Relaxed structures from a DFT study of Al on Si's site at the coherent twin boundary on (111) in SiC (F-43m)

They can include metastable forms and reference structures, such as a clean host or a free molecule. Learned potentials proposed many of the starting structures, and made any amorphous part.

A guest at one site (AlC168Si167, charge -1), relaxed in r2SCAN:
336
Lattice="9.2414 -5.3355 0 0 10.671 0 0 0 35.2273" pbc="T T T"
Si 0 0.001 0
Si 3.078 0.001 0
Si 1.539 2.667 0
C 7.691 -2.662 1.862
C 0 0.001 1.877
C 3.078 0.001 1.877
C 6.158 0.003 1.876
C 9.24 -0.003 1.876
C 1.539 2.666 1.877
C 4.629 2.673 1.862
C 7.704 2.669 1.876
C 3.081 5.332 1.876
C 6.163 5.338 1.876
C 1.539 7.993 1.862
C 4.616 8.004 1.876
Si 6.158 -3.553 2.509
Si 9.229 -3.55 2.518
Si 4.615 -0.886 2.511
Si 7.696 -0.89 2.509
Si 3.091 1.785 2.518
Si 6.162 1.782 2.509
Si 1.539 4.441 2.511
Si 4.624 4.446 2.509
Si 7.705 4.449 2.511
Si 0.002 7.111 2.509
Si 3.077 7.111 2.509
Si 1.539 9.769 2.518
C 9.17 -3.516 4.363
C 4.616 -0.887 4.394
C 7.69 -0.879 4.394
C 3.151 1.82 4.363
C 6.175 1.782 4.394
C 9.237 1.764 4.394
C 1.54 4.441 4.394
C 7.705 4.448 4.394
C 4.631 4.457 4.394
C 3.084 7.099 4.394
C 6.146 7.118 4.394
C 1.54 9.699 4.363
Si 7.702 -4.432 5.01
Si 6.155 -1.775 5.016
Si 9.229 -1.787 5.01
Al 1.54 0.889 5.02
Si 4.619 0.904 5.01
Si 7.701 0.889 5.017
Si 3.093 3.549 5.01
Si 6.167 3.56 5.017
Si 1.54 6.218 5.016
Si 4.621 6.225 5.017
Si 0.013 8.886 5.01
Si 3.067 8.886 5.01
C 7.702 -4.446 6.909
C 3.08 -1.778 6.909
C 6.16 -1.778 6.909
C 4.62 0.889 6.909
C 7.701 0.889 6.909
C 0 3.556 6.909
C 3.08 3.556 6.909
C 6.162 3.557 6.909
C 1.54 6.224 6.909
C 4.621 6.225 6.909
C 0.001 8.893 6.909
C 1.54 0.889 7
Si 4.618 -2.666 7.534
Si 7.704 -2.669 7.534
Si 0.011 0.006 7.545
Si 3.07 0.006 7.545
Si 6.158 0.002 7.534
Si 1.541 2.656 7.545
Si 4.619 2.666 7.534
Si 7.705 2.669 7.534
Si 0 5.332 7.534
Si 3.081 5.332 7.534
Si 6.164 5.337 7.534
Si 1.54 8.006 7.534
C 4.622 -2.669 9.435
C 7.703 -2.669 9.436
C 3.09 -0.006 9.45
C 6.163 -0.001 9.435
C 1.541 2.678 9.449
C 4.62 2.667 9.437
C 7.701 2.667 9.435
C 0 5.337 9.435
C 3.081 5.337 9.435
C 6.16 5.335 9.435
C 9.233 5.33 9.449
C 1.541 8.004 9.437
Si 1.541 0.889 10.05
Si 3.083 -1.779 10.058
Si 6.163 -1.779 10.053
Si 4.623 0.887 10.058
Si 7.702 0.889 10.053
Si 0.002 3.559 10.058
Si 3.08 3.559 10.058
Si 6.161 3.556 10.053
Si 9.24 3.557 10.058
Si 1.541 6.226 10.053
Si 4.622 6.224 10.053
Si 7.701 6.223 10.058
C 6.162 -1.778 11.949
C 1.541 0.889 11.949
C 7.702 0.889 11.949
C 6.163 3.557 11.949
C 1.541 6.224 11.949
C 4.622 6.225 11.949
C 7.7 -4.445 11.952
C 4.624 0.89 11.952
C -0.001 3.558 11.952
C 3.084 3.558 11.952
C 0.001 8.89 11.952
C 3.082 8.89 11.952
Si 6.161 -3.557 12.572
Si 1.541 -0.889 12.571
Si 4.622 -0.889 12.572
Si 7.701 -0.889 12.572
Si 0.001 1.778 12.571
Si 3.082 1.778 12.571
Si 6.163 1.779 12.572
Si 1.541 4.446 12.572
Si 4.623 4.446 12.572
Si 7.703 4.446 12.572
Si 0.001 7.113 12.572
Si 3.082 7.113 12.572
C 6.162 -3.556 14.466
C 1.542 -0.889 14.465
C 4.622 -0.889 14.465
C 7.702 -0.889 14.466
C 0.001 1.779 14.465
C 3.082 1.779 14.465
C 6.163 1.779 14.466
C 1.542 4.446 14.465
C 4.623 4.447 14.466
C 7.703 4.446 14.465
C 0.001 7.113 14.466
C 3.082 7.113 14.466
Si 4.622 -2.667 15.088
Si 7.702 -2.667 15.088
Si 0.002 0 15.088
Si 3.082 0 15.088
Si 6.162 0.001 15.088
Si 1.542 2.668 15.088
Si 4.622 2.668 15.088
Si 7.703 2.668 15.088
Si 0.001 5.335 15.088
Si 3.082 5.335 15.088
Si 6.163 5.336 15.088
Si 1.542 8.003 15.088
C 4.622 -2.667 16.98
C 7.702 -2.667 16.98
C 0.001 0.001 16.98
C 3.082 0.001 16.98
C 6.162 0.001 16.98
C 1.542 2.668 16.98
C 4.622 2.668 16.98
C 7.703 2.668 16.98
C 0.001 5.336 16.98
C 3.082 5.336 16.98
C 6.162 5.336 16.98
C 1.542 8.004 16.98
Si 7.703 -4.446 17.604
Si 3.082 -1.778 17.604
Si 6.162 -1.778 17.604
Si 1.542 0.89 17.604
Si 4.622 0.89 17.604
Si 7.702 0.89 17.604
Si 0.001 3.557 17.604
Si 3.082 3.557 17.604
Si 6.162 3.558 17.604
Si 1.542 6.225 17.604
Si 4.622 6.225 17.604
Si 0.001 8.893 17.604
C 7.702 -4.445 19.494
C 3.081 -1.778 19.494
C 6.162 -1.778 19.494
C 1.541 0.89 19.494
C 4.622 0.89 19.494
C 7.702 0.89 19.494
C 0.001 3.558 19.494
C 3.081 3.558 19.494
C 6.162 3.558 19.494
C 1.541 6.226 19.494
C 4.622 6.226 19.494
C 0.001 8.893 19.494
Si 6.162 -3.556 20.12
Si 1.541 -0.888 20.12
Si 4.622 -0.888 20.12
Si 7.702 -0.888 20.12
Si 0.001 1.779 20.12
Si 3.081 1.779 20.12
Si 6.162 1.779 20.12
Si 1.541 4.447 20.12
Si 4.622 4.447 20.12
Si 7.702 4.447 20.12
Si 0.001 7.115 20.12
Si 3.081 7.115 20.12
C 6.161 -3.556 22.009
C 1.541 -0.888 22.009
C 4.621 -0.888 22.009
C 7.701 -0.888 22.009
C 0 1.78 22.009
C 3.081 1.78 22.009
C 6.161 1.78 22.009
C 1.541 4.447 22.009
C 4.621 4.447 22.009
C 7.701 4.447 22.009
C 0 7.115 22.009
C 3.081 7.115 22.009
Si 4.621 -2.667 22.636
Si 7.701 -2.667 22.636
Si 0 0.001 22.636
Si 3.081 0.001 22.636
Si 6.161 0.001 22.636
Si 1.54 2.669 22.636
Si 4.621 2.669 22.636
Si 7.701 2.669 22.636
Si 0 5.337 22.636
Si 3.081 5.337 22.636
Si 6.161 5.337 22.636
Si 1.54 8.004 22.636
C 4.62 -2.667 24.522
C 7.701 -2.667 24.522
C 0 0.001 24.522
C 3.08 0.001 24.522
C 6.161 0.001 24.522
C 1.54 2.669 24.522
C 4.62 2.669 24.522
C 7.701 2.669 24.522
C 0 5.337 24.522
C 3.08 5.337 24.522
C 6.161 5.337 24.522
C 1.54 8.004 24.522
Si 7.701 -4.445 25.156
Si 3.08 -1.777 25.156
Si 6.16 -1.777 25.156
Si 1.54 0.89 25.156
Si 4.62 0.89 25.156
Si 7.701 0.89 25.156
Si 0 3.558 25.156
Si 3.08 3.558 25.156
Si 6.16 3.558 25.156
Si 1.54 6.226 25.156
Si 4.62 6.226 25.156
Si 0 8.894 25.156
C 7.7 -4.445 27.046
C 3.079 -1.778 27.046
C 6.16 -1.778 27.046
C 9.24 -1.778 27.046
C 1.539 0.89 27.046
C 4.62 0.89 27.046
C 7.7 0.89 27.046
C 3.08 3.558 27.046
C 6.16 3.558 27.046
C 9.24 3.558 27.046
C 1.539 6.226 27.046
C 4.62 6.226 27.046
Si 4.62 -2.667 27.676
Si 7.7 -2.667 27.676
Si -0.001 0.001 27.676
Si 3.079 0.001 27.676
Si 6.16 0.001 27.676
Si 9.24 0.001 27.676
Si 1.539 2.669 27.676
Si 4.62 2.669 27.676
Si 7.7 2.669 27.676
Si 3.079 5.336 27.676
Si 6.16 5.337 27.676
Si 1.539 8.004 27.676
C 9.24 -5.335 29.557
C 4.619 -2.667 29.558
C 7.7 -2.667 29.558
C 3.079 0.001 29.557
C 6.16 0.001 29.558
C 9.24 0.001 29.558
C 1.539 2.668 29.557
C 4.619 2.668 29.558
C 7.7 2.668 29.558
C 3.079 5.336 29.558
C 6.16 5.336 29.558
C 1.539 8.004 29.558
Si 6.16 -3.556 30.192
Si 9.24 -3.556 30.192
Si 1.539 -0.888 30.192
Si 4.619 -0.888 30.191
Si 7.7 -0.888 30.192
Si 3.079 1.779 30.192
Si 6.16 1.779 30.192
Si 9.24 1.779 30.192
Si 1.539 4.446 30.191
Si 4.619 4.447 30.192
Si 7.7 4.447 30.191
Si 3.079 7.115 30.192
C 6.159 -3.556 32.073
C 9.24 -3.557 32.072
C 1.539 -0.889 32.072
C 4.618 -0.888 32.071
C 7.7 -0.889 32.073
C 3.079 1.779 32.072
C 6.16 1.779 32.073
C 9.24 1.779 32.073
C 1.539 4.446 32.071
C 4.62 4.447 32.073
C 7.701 4.447 32.071
C 3.079 7.114 32.073
Si 7.7 -4.446 32.707
Si 3.079 -1.778 32.707
Si 6.158 -1.777 32.706
Si 9.24 -1.778 32.707
Si 1.539 0.89 32.709
Si 4.619 0.89 32.707
Si 7.7 0.89 32.708
Si 3.079 3.557 32.707
Si 6.161 3.558 32.706
Si 9.24 3.558 32.707
Si 1.539 6.223 32.706
Si 4.619 6.225 32.708
C 7.7 -4.445 34.586
C 3.078 -1.778 34.586
C 6.156 -1.776 34.583
C 9.24 -1.779 34.586
C 1.539 0.889 34.588
C 4.619 0.89 34.586
C 7.7 0.89 34.588
C 3.08 3.556 34.586
C 6.163 3.559 34.583
C 1.539 6.221 34.583
C 4.62 6.225 34.588
C 0 8.893 34.586
Si 4.618 -2.666 35.223
Si 7.696 -2.665 35.218
Si 6.158 0.001 35.223
Si 9.24 -0.002 35.223
Si 4.624 2.67 35.218
Si 7.702 2.669 35.223
Si 3.079 5.334 35.223
Si 6.162 5.337 35.223
Si 1.539 7.999 35.218

A guest at one site (AlC168Si167, charge -1), relaxed in r2SCAN:
336
Lattice="9.2414 -5.3355 0 0 10.671 0 0 0 35.2273" pbc="T T T"
C 4.621 -2.668 1.875
C 7.702 -2.668 1.875
C 0.001 0 1.876
C 3.081 0 1.876
C 6.162 0 1.876
C 1.541 2.667 1.876
C 4.621 2.667 1.876
C 7.701 2.667 1.875
C 0.001 5.335 1.875
C 3.081 5.335 1.876
C 6.161 5.335 1.875
C 1.541 8.003 1.875
Si 6.162 -3.557 2.507
Si 1.541 -0.89 2.509
Si 4.621 -0.89 2.509
Si 7.702 -0.89 2.508
Si 0.001 1.778 2.509
Si 3.081 1.778 2.509
Si 6.161 1.778 2.509
Si 1.541 4.446 2.509
Si 4.621 4.446 2.509
Si 7.701 4.446 2.508
Si 0.001 7.114 2.507
Si 3.081 7.114 2.508
C 6.161 -3.557 4.387
C 1.541 -0.89 4.39
C 4.621 -0.89 4.39
C 7.702 -0.89 4.389
C 0.001 1.778 4.39
C 3.081 1.778 4.39
C 6.161 1.778 4.39
C 1.541 4.446 4.39
C 4.621 4.446 4.39
C 7.701 4.446 4.389
C 0.001 7.114 4.387
C 3.081 7.114 4.389
Si 7.701 -4.446 5.022
Si 3.081 -1.778 5.025
Si 6.162 -1.78 5.022
Si 1.541 0.889 5.026
Si 4.621 0.889 5.026
Si 7.703 0.889 5.022
Si 0.001 3.556 5.025
Si 3.081 3.557 5.026
Si 6.161 3.556 5.025
Si 1.54 6.225 5.022
Si 4.622 6.225 5.022
Si 0 8.891 5.022
C 3.081 -1.778 6.904
C 6.162 -1.781 6.9
C 1.54 0.888 6.904
C 4.622 0.888 6.904
C 7.704 0.889 6.9
C 0.001 3.556 6.904
C 3.081 3.558 6.904
C 6.161 3.556 6.904
C 1.54 6.226 6.9
C 4.622 6.226 6.9
C 7.699 6.225 6.9
C -0.001 8.89 6.9
Si 4.622 -2.667 7.543
Si 7.702 -2.669 7.543
Si 3.081 0.001 7.548
Si 6.165 -0.002 7.539
Si 1.542 2.667 7.548
Si 4.62 2.667 7.548
Si 7.701 2.666 7.543
Si 0.002 5.335 7.543
Si 3.081 5.34 7.54
Si 6.16 5.335 7.543
Si 9.238 5.333 7.539
Si 1.54 8.004 7.543
C 4.623 -2.665 9.429
C 7.704 -2.671 9.429
C 3.081 0.002 9.431
C 6.171 -0.006 9.416
C 1.542 2.667 9.431
C 4.62 2.667 9.431
C 7.699 2.665 9.429
C 0.004 5.335 9.429
C 3.081 5.346 9.416
C 6.158 5.335 9.429
C 9.232 5.33 9.416
C 1.539 8.006 9.429
Si 3.081 -1.773 10.063
Si 6.166 -1.778 10.062
Si 1.529 0.883 10.071
Si 4.632 0.883 10.071
Si 7.704 0.885 10.062
Si 0.005 3.554 10.063
Si 3.081 3.57 10.071
Si 6.156 3.554 10.063
Si 9.237 3.557 10.062
Si 1.543 6.228 10.062
Si 4.619 6.228 10.062
Si 7.7 6.221 10.062
C 3.081 -1.774 11.946
C 6.172 -1.79 11.946
C 1.469 0.848 11.917
C 4.692 0.848 11.917
C 7.716 0.886 11.946
C 9.231 3.546 11.946
C 0.004 3.555 11.946
C 3.081 3.639 11.917
C 6.157 3.555 11.946
C 1.536 6.239 11.946
C 4.625 6.239 11.946
C 7.687 6.221 11.946
Si 6.161 -3.557 12.57
Si 1.529 -0.881 12.563
Si 4.633 -0.881 12.563
Si 7.708 -0.893 12.569
Si 0.001 1.764 12.563
Al 3.081 1.778 12.574
Si 6.16 1.764 12.563
Si 7.696 4.443 12.569
Si 1.554 4.452 12.563
Si 4.608 4.452 12.563
Si 0 7.114 12.57
Si 3.081 7.121 12.569
C 6.161 -3.557 14.464
C 1.541 -0.889 14.463
C 4.621 -0.889 14.463
C 7.702 -0.89 14.463
C 0.001 1.779 14.463
C 6.161 1.779 14.463
C 1.541 4.445 14.463
C 4.621 4.445 14.463
C 7.701 4.446 14.463
C 0 7.114 14.464
C 3.081 7.115 14.463
C 3.081 1.778 14.554
Si 4.621 -2.664 15.083
Si 7.705 -2.669 15.084
Si 0.003 0.001 15.082
Si 3.081 0.013 15.095
Si 6.159 0.001 15.082
Si 1.552 2.661 15.095
Si 4.61 2.661 15.095
Si 7.698 2.666 15.083
Si 0.003 5.333 15.084
Si 3.081 5.333 15.082
Si 6.158 5.333 15.083
Si 1.541 8.007 15.084
C 7.701 -2.667 16.981
C 0.001 0 16.98
C 3.081 -0.011 16.995
C 6.161 0 16.98
C 1.532 2.673 16.995
C 4.63 2.673 16.995
C 7.702 2.669 16.981
C -0.001 5.336 16.981
C 3.081 5.335 16.98
C 6.163 5.336 16.981
C 1.541 8.002 16.981
C 4.621 8.002 16.981
Si 7.702 -4.446 17.6
Si 6.16 -1.778 17.6
Si 9.24 -1.777 17.607
Si 1.542 0.89 17.604
Si 4.62 0.89 17.604
Si 7.701 0.89 17.6
Si 3.081 3.555 17.604
Si 6.164 3.558 17.607
Si 1.541 6.224 17.6
Si 4.621 6.224 17.6
Si 0.002 8.893 17.6
Si 3.081 8.89 17.607
C 7.702 -4.446 19.496
C 6.161 -1.778 19.496
C 9.239 -1.777 19.502
C 1.54 0.889 19.5
C 4.622 0.889 19.5
C 7.701 0.89 19.496
C 3.081 3.558 19.5
C 6.165 3.559 19.502
C 1.541 6.224 19.496
C 4.622 6.224 19.496
C 0.001 8.893 19.496
C 3.081 8.888 19.502
Si 6.162 -3.557 20.117
Si 1.541 -0.89 20.119
Si 4.621 -0.89 20.119
Si 7.7 -0.888 20.12
Si 0 1.779 20.119
Si 3.081 1.778 20.119
Si 6.162 1.779 20.119
Si 1.54 4.446 20.119
Si 4.622 4.446 20.119
Si 7.704 4.447 20.12
Si 0.001 7.114 20.117
Si 3.081 7.112 20.12
C 6.162 -3.557 22.012
C 1.541 -0.89 22.013
C 4.621 -0.89 22.013
C 7.701 -0.889 22.013
C 0 1.779 22.013
C 3.081 1.778 22.013
C 6.162 1.779 22.013
C 1.541 4.446 22.013
C 4.622 4.446 22.013
C 7.703 4.447 22.013
C 0.001 7.114 22.012
C 3.081 7.112 22.013
Si 4.621 -2.668 22.635
Si 7.701 -2.668 22.635
Si 0.001 0 22.636
Si 3.081 0 22.635
Si 6.161 0 22.636
Si 1.541 2.668 22.635
Si 4.622 2.668 22.635
Si 7.702 2.668 22.635
Si 0 5.335 22.635
Si 3.081 5.335 22.636
Si 6.162 5.335 22.635
Si 1.541 8.003 22.635
C 4.621 -2.668 24.526
C 7.702 -2.668 24.526
C 0.001 0 24.526
C 3.081 0 24.526
C 6.161 0 24.526
C 1.541 2.668 24.526
C 4.621 2.668 24.526
C 7.702 2.668 24.526
C 0.001 5.335 24.526
C 3.081 5.335 24.526
C 6.162 5.335 24.526
C 1.541 8.003 24.526
Si 7.702 -4.446 25.155
Si 3.081 -1.779 25.155
Si 6.161 -1.779 25.155
Si 1.541 0.889 25.155
Si 4.621 0.889 25.155
Si 7.702 0.889 25.155
Si 0.001 3.557 25.155
Si 3.081 3.557 25.155
Si 6.162 3.557 25.155
Si 1.541 6.224 25.155
Si 4.621 6.224 25.155
Si 0.001 8.892 25.155
C 7.702 -4.447 27.05
C 3.081 -1.779 27.05
C 6.162 -1.779 27.05
C 1.541 0.889 27.05
C 4.621 0.889 27.05
C 7.702 0.889 27.05
C 0.001 3.557 27.05
C 3.081 3.557 27.05
C 6.162 3.557 27.05
C 1.541 6.224 27.05
C 4.621 6.224 27.05
C 0.001 8.892 27.05
Si 4.621 -2.668 27.674
Si 7.702 -2.668 27.674
Si 0.001 0 27.674
Si 3.081 0 27.674
Si 6.162 0 27.674
Si 1.541 2.667 27.674
Si 4.621 2.667 27.674
Si 7.702 2.667 27.674
Si 0.001 5.335 27.674
Si 3.081 5.335 27.674
Si 6.162 5.335 27.674
Si 1.541 8.003 27.674
C 4.621 -2.668 29.561
C 7.702 -2.668 29.561
C 0.001 0 29.561
C 3.081 0 29.561
C 6.162 0 29.561
C 1.541 2.667 29.561
C 4.621 2.667 29.561
C 7.702 2.667 29.561
C 0.001 5.335 29.561
C 3.081 5.335 29.561
C 6.162 5.335 29.561
C 1.541 8.003 29.561
Si 6.162 -3.557 30.189
Si 1.541 -0.89 30.189
Si 4.621 -0.89 30.189
Si 7.702 -0.89 30.189
Si 0.001 1.778 30.189
Si 3.081 1.778 30.189
Si 6.162 1.778 30.189
Si 1.541 4.446 30.189
Si 4.621 4.446 30.189
Si 7.702 4.446 30.189
Si 0.001 7.114 30.189
Si 3.081 7.114 30.189
C 6.162 -3.557 32.075
C 1.541 -0.89 32.075
C 4.621 -0.89 32.075
C 7.702 -0.89 32.075
C 0.001 1.778 32.075
C 3.081 1.778 32.075
C 6.162 1.778 32.075
C 1.541 4.446 32.075
C 4.621 4.446 32.075
C 7.702 4.446 32.075
C 0.001 7.114 32.075
C 3.081 7.114 32.075
Si 7.702 -4.447 32.705
Si 3.081 -1.779 32.705
Si 6.162 -1.779 32.705
Si 1.541 0.889 32.705
Si 4.621 0.889 32.705
Si 7.702 0.889 32.705
Si 0.001 3.557 32.705
Si 3.081 3.557 32.705
Si 6.162 3.557 32.705
Si 1.541 6.224 32.705
Si 4.621 6.224 32.705
Si 0.001 8.892 32.705
C 7.702 -4.447 34.589
C 3.081 -1.779 34.589
C 6.162 -1.779 34.589
C 1.541 0.889 34.589
C 4.621 0.889 34.589
C 7.702 0.889 34.589
C 0.001 3.557 34.589
C 3.081 3.557 34.589
C 6.161 3.557 34.589
C 1.541 6.224 34.589
C 4.621 6.224 34.589
C 0.001 8.892 34.589
Si 4.621 -2.668 35.22
Si 7.702 -2.668 35.22
Si 0.001 0 35.22
Si 3.081 0 35.221
Si 6.162 0 35.22
Si 1.541 2.667 35.221
Si 4.621 2.667 35.221
Si 7.702 2.667 35.22
Si 0.001 5.335 35.22
Si 3.081 5.335 35.22
Si 6.161 5.335 35.22
Si 1.541 8.003 35.22
